Relaxed crystal structures

Pd3H2 (R-3c), relaxed in r2SCAN:
{"group": "R-3c", "cell": {"a": 4.971, "c": 14.153}, "sites": [["Pd", "18e", 0.3307, 0, 0.25], ["H", "12c", 0, 0, 0.1371]]}

Ta2H3 (R-3c), relaxed in r2SCAN:
{"group": "R-3c", "cell": {"a": 4.986, "c": 11.988}, "sites": [["Ta", "12c", 0, 0, 0.1254], ["H", "18e", 0.2568, 0, 0.25]]}

Ta2H3 (Pn-3m), relaxed in r2SCAN:
{"group": "Pn-3m", "origin": 2, "cell": {"a": 4.451}, "sites": [["Ta", "4b", 0, 0, 0], ["H", "6d", 0.25, 0.75, 0.75]]}

Cu3H2 (R-3c), relaxed in r2SCAN:
{"group": "R-3c", "cell": {"a": 4.581, "c": 13.12}, "sites": [["Cu", "18e", 0.3442, 0, 0.25], ["H", "12c", 0, 0, 0.1597]]}

Pd2H3 (R-3c), relaxed in r2SCAN:
{"group": "R-3c", "cell": {"a": 4.845, "c": 11.783}, "sites": [["Pd", "12c", 0, 0, 0.1289], ["H", "18e", 0.2809, 0, 0.25]]}

Ir3B2 (R-3c), relaxed in r2SCAN:
{"group": "R-3c", "cell": {"a": 5.844, "c": 11.883}, "sites": [["Ir", "18e", 0.3087, 0, 0.25], ["B", "12c", 0, 0, 0.1283]]}

Ta3N2 (R-3c), relaxed in r2SCAN:
{"group": "R-3c", "cell": {"a": 5.232, "c": 15.527}, "sites": [["Ta", "18e", 0.3291, 0, 0.25], ["N", "12c", 0, 0, 0.1614]]}

Pd3B2 (R-3c), relaxed in r2SCAN:
{"group": "R-3c", "cell": {"a": 5.669, "c": 12.836}, "sites": [["Pd", "18e", 0.3396, 0, 0.25], ["B", "12c", 0, 0, 0.1702]]}

W3C2 (R-3c), relaxed in r2SCAN:
{"group": "R-3c", "cell": {"a": 5.146, "c": 15.304}, "sites": [["W", "18e", 0.3264, 0, 0.25], ["C", "12c", 0, 0, 0.1608]]}

Rh2H3 (R-3c), relaxed in r2SCAN:
{"group": "R-3c", "cell": {"a": 4.739, "c": 11.419}, "sites": [["Rh", "12c", 0, 0, 0.1257], ["H", "18e", 0.2755, 0, 0.25]]}

Pt3H2 (R-3c), relaxed in r2SCAN:
{"group": "R-3c", "cell": {"a": 5.121, "c": 14.234}, "sites": [["Pt", "18e", 0.3142, 0, 0.25], ["H", "12c", 0, 0, 0.0838]]}

Au3Si2 (R-3c), relaxed in r2SCAN:
{"group": "R-3c", "cell": {"a": 6.872, "c": 13.527}, "sites": [["Au", "18e", 0.3397, 0, 0.25], ["Si", "12c", 0, 0, 0.1585]]}

Ir3Si2 (R-3c), relaxed in r2SCAN:
{"group": "R-3c", "cell": {"a": 6.604, "c": 11.357}, "sites": [["Ir", "18e", 0.3113, 0, 0.25], ["Si", "12c", 0, 0, 0.1274]]}
